Relaxed crystal structures

HfSnO3 (R3m), relaxed in r2SCAN+rVV10:
{"group": "R3m", "cell": {"a": 5.856, "c": 7.176}, "sites": [["Hf", "3a", 0, 0, 0], ["Sn", "3a", 0, 0, 0.4325], ["O", "9b", 0.1798, 0.8202, 0.8802]]}

HfSnO3 (R-3c), relaxed in r2SCAN+rVV10:
{"group": "R-3c", "cell": {"a": 5.776, "c": 14.051}, "sites": [["Sn", "6a", 0, 0, 0.25], ["Hf", "6b", 0, 0, 0], ["O", "18e", 0.4247, 0, 0.25]]}

TiSnO3 (R3m), relaxed in r2SCAN+rVV10:
{"group": "R3m", "cell": {"a": 5.575, "c": 6.941}, "sites": [["Ti", "3a", 0, 0, 0], ["Sn", "3a", 0, 0, 0.4513], ["O", "9b", 0.1727, 0.8273, 0.8842]]}

MgSn2WO6 (R3m), relaxed in r2SCAN+rVV10:
{"group": "R3m", "cell": {"a": 5.658, "c": 14.019}, "sites": [["W", "3a", 0, 0, 0], ["Mg", "3a", 0, 0, 0.4929], ["Sn", "3a", 0, 0, 0.2118], ["Sn", "3a", 0, 0, 0.7178], ["O", "9b", 0.8325, 0.1675, 0.936], ["O", "9b", 0.8182, 0.1818, 0.4284]]}

ScSn2TaO6 (R3m), relaxed in r2SCAN+rVV10:
{"group": "R3m", "cell": {"a": 5.765, "c": 14.226}, "sites": [["Ta", "3a", 0, 0, 0], ["Sc", "3a", 0, 0, 0.4957], ["Sn", "3a", 0, 0, 0.2142], ["Sn", "3a", 0, 0, 0.717], ["O", "9b", 0.8275, 0.1725, 0.9396], ["O", "9b", 0.818, 0.182, 0.4343]]}

ScSn2NbO6 (R3m), relaxed in r2SCAN+rVV10:
{"group": "R3m", "cell": {"a": 5.77, "c": 14.24}, "sites": [["Nb", "3a", 0, 0, 0], ["Sc", "3a", 0, 0, 0.4965], ["Sn", "3a", 0, 0, 0.2141], ["Sn", "3a", 0, 0, 0.7187], ["O", "9b", 0.8273, 0.1727, 0.9415], ["O", "9b", 0.8183, 0.1817, 0.4359]]}

Hf2Sn3Ta2O12 (R3m), relaxed in r2SCAN+rVV10:
{"group": "R3m", "cell": {"a": 5.738, "c": 28.115}, "sites": [["Ta", "3a", 0, 0, 0], ["Ta", "3a", 0, 0, 0.7422], ["Hf", "3a", 0, 0, 0.4883], ["Hf", "3a", 0, 0, 0.2427], ["Sn", "3a", 0, 0, 0.8505], ["Sn", "3a", 0, 0, 0.6007], ["Sn", "3a", 0, 0, 0.3547], ["O", "9b", 0.172, 0.828, 0.9643], ["O", "9b", 0.1679, 0.8321, 0.708], ["O", "9b", 0.1823, 0.8177, 0.4591], ["O", "9b", 0.178, 0.822, 0.2105]]}

Sn4Ta2O9 (P3m1), relaxed in r2SCAN+rVV10:
{"group": "P3m1", "cell": {"a": 5.842, "c": 8.082}, "sites": [["Sn", "1a", 0, 0, 0], ["Sn", "1a", 0, 0, 0.4564], ["Sn", "1b", "1/3", "2/3", 0.0729], ["Sn", "1c", "2/3", "1/3", 0.7945], ["Ta", "1b", "1/3", "2/3", 0.6944], ["Ta", "1c", "2/3", "1/3", 0.4027], ["O", "3d", 0.1864, 0.8136, 0.8741], ["O", "3d", 0.5093, 0.4907, 0.5974], ["O", "3d", 0.8307, 0.1693, 0.3023]]}

ScSn2TaO6 (Pc), relaxed in r2SCAN+rVV10:
{"group": "Pn", "cell": {"a": 5.809, "b": 5.834, "c": 8.067, "beta": 90.41}, "sites": [["Sc", "2a", 0.5, 0.7643, 0.02], ["Ta", "2a", -0.0048, 0.2346, 0.0245], ["Sn", "2a", 0.9367, 0.7394, 0.312], ["Sn", "2a", -0.0549, 0.679, 0.7725], ["O", "2a", 0.0547, 0.2633, 0.2587], ["O", "2a", 1.0573, 0.2927, 0.7726], ["O", "2a", 0.7715, 0.0099, 0.0164], ["O", "2a", 0.3091, 0.4679, 1.0203], ["O", "2a", 0.8054, 0.5071, -0.0027], ["O", "2a", 0.2683, 1.0227, 0.9907]]}

ScSn2NbO6 (Pc), relaxed in r2SCAN+rVV10:
{"group": "Pn", "cell": {"a": 5.835, "b": 5.859, "c": 8.047, "beta": 90.39}, "sites": [["Sc", "2a", 0.5, 0.767, 0.02], ["Nb", "2a", 0.9943, 0.2322, 0.0261], ["Sn", "2a", 0.9361, 0.7364, 0.3129], ["Sn", "2a", 0.9478, 0.6739, 0.7702], ["O", "2a", 0.0592, 0.2637, 0.2593], ["O", "2a", 0.062, 0.2941, 0.7718], ["O", "2a", 0.7749, 0.009, 0.0177], ["O", "2a", 0.3155, 0.4709, 0.0214], ["O", "2a", 0.8098, 0.5039, 0.9973], ["O", "2a", 0.272, 0.0252, 0.9909]]}

ScSn2NbO6 (R3m), relaxed in r2SCAN:
{"group": "R3m", "cell": {"a": 5.785, "c": 14.351}, "sites": [["Nb", "3a", 0, 0, 0], ["Sc", "3a", 0, 0, 0.4959], ["Sn", "3a", 0, 0, 0.2125], ["Sn", "3a", 0, 0, 0.7171], ["O", "9b", 0.8279, 0.1721, 0.9417], ["O", "9b", 0.8185, 0.1815, 0.4358]]}

ScSn2NbO6 (R3m), relaxed in PBEsol:
{"group": "R3m", "cell": {"a": 5.749, "c": 14.275}, "sites": [["Nb", "3a", 0, 0, 0], ["Sc", "3a", 0, 0, 0.4968], ["Sn", "3a", 0, 0, 0.2146], ["Sn", "3a", 0, 0, 0.7194], ["O", "9b", 0.8279, 0.1721, 0.9401], ["O", "9b", 0.8193, 0.1807, 0.4346]]}

ScSn2NbO6 (Imm2), relaxed in PBEsol:
{"group": "Imm2", "cell": {"a": 5.84, "b": 7.995, "c": 5.898}, "sites": [["Nb", "2a", 0, 0, 0], ["Sc", "2b", 0, 0.5, 0.0222], ["Sn", "4d", 0, 0.2155, 0.4474], ["O", "4d", 0, 0.2413, 0.0769], ["O", "4c", 0.2198, 0, 0.3184], ["O", "4c", 0.2483, 0, 0.8053]]}

ScSn2NbO6 (R3), relaxed in r2SCAN+rVV10:
{"group": "R3", "cell": {"a": 5.268, "c": 20.404}, "sites": [["Sc", "3a", 0, 0, 0.3333], ["Nb", "3a", 0, 0, 0.6679], ["Sn", "3a", 0, 0, 0.1085], ["Sn", "3a", 0, 0, 0.8928], ["O", "9b", 0.3529, 0.0136, 0.0541], ["O", "9b", 0.9842, 0.6465, 0.9474]]}

ScSn2NbO6 (P-31c), relaxed in r2SCAN+rVV10:
{"group": "P-31c", "cell": {"a": 5.268, "c": 13.675}, "sites": [["Sc", "2a", 0, 0, 0.25], ["Nb", "2d", "2/3", "1/3", 0.25], ["Sn", "4f", "1/3", "2/3", 0.411], ["O", "12i", 0.6722, 0.6523, 0.3296]]}
